Relaxed crystal structures

PaAl2 (Fd-3m), relaxed in r2SCAN:
{"group": "Fd-3m", "origin": 2, "cell": {"a": 7.775}, "sites": [["Pa", "8a", 0.125, 0.125, 0.125], ["Al", "16d", 0.5, 0.5, 0.5]]}

PaAl8 (I4/mmm), relaxed in r2SCAN:
{"group": "I4/mmm", "cell": {"a": 8.706, "c": 4.204}, "sites": [["Pa", "2a", 0, 0, 0], ["Al", "8h", 0.3206, 0.3206, 0], ["Al", "8i", 0.3442, 0, 0]]}

PaAl2 (P63/mmc), relaxed in r2SCAN:
{"group": "P6_3/mmc", "cell": {"a": 5.581, "c": 8.68}, "sites": [["Pa", "4f", "1/3", "2/3", 0.0867], ["Al", "2a", 0, 0, 0], ["Al", "6h", 0.8269, 0.6538, 0.25]]}

TaAl2 (P63/mmc), relaxed in r2SCAN:
{"group": "P6_3/mmc", "cell": {"a": 5.088, "c": 8.303}, "sites": [["Ta", "4f", "1/3", "2/3", 0.0603], ["Al", "2a", 0, 0, 0], ["Al", "6h", 0.829, 0.658, 0.25]]}

PaAl3 (R-3m), relaxed in r2SCAN:
{"group": "R-3m", "cell": {"a": 6.218, "c": 20.961}, "sites": [["Pa", "3a", 0, 0, 0], ["Pa", "6c", 0, 0, 0.2166], ["Al", "9e", 0.5, 0, 0], ["Al", "18h", 0.4792, 0.5208, 0.2231]]}

PaAl3 (I4/mmm), relaxed in r2SCAN:
{"group": "I4/mmm", "cell": {"a": 4.222, "c": 8.97}, "sites": [["Pa", "2a", 0, 0, 0], ["Al", "2b", 0, 0, 0.5], ["Al", "4d", 0, 0.5, 0.25]]}

ThAl3 (I4/mmm), relaxed in r2SCAN:
{"group": "I4/mmm", "cell": {"a": 4.315, "c": 9.48}, "sites": [["Th", "2a", 0, 0, 0], ["Al", "2b", 0, 0, 0.5], ["Al", "4d", 0, 0.5, 0.25]]}
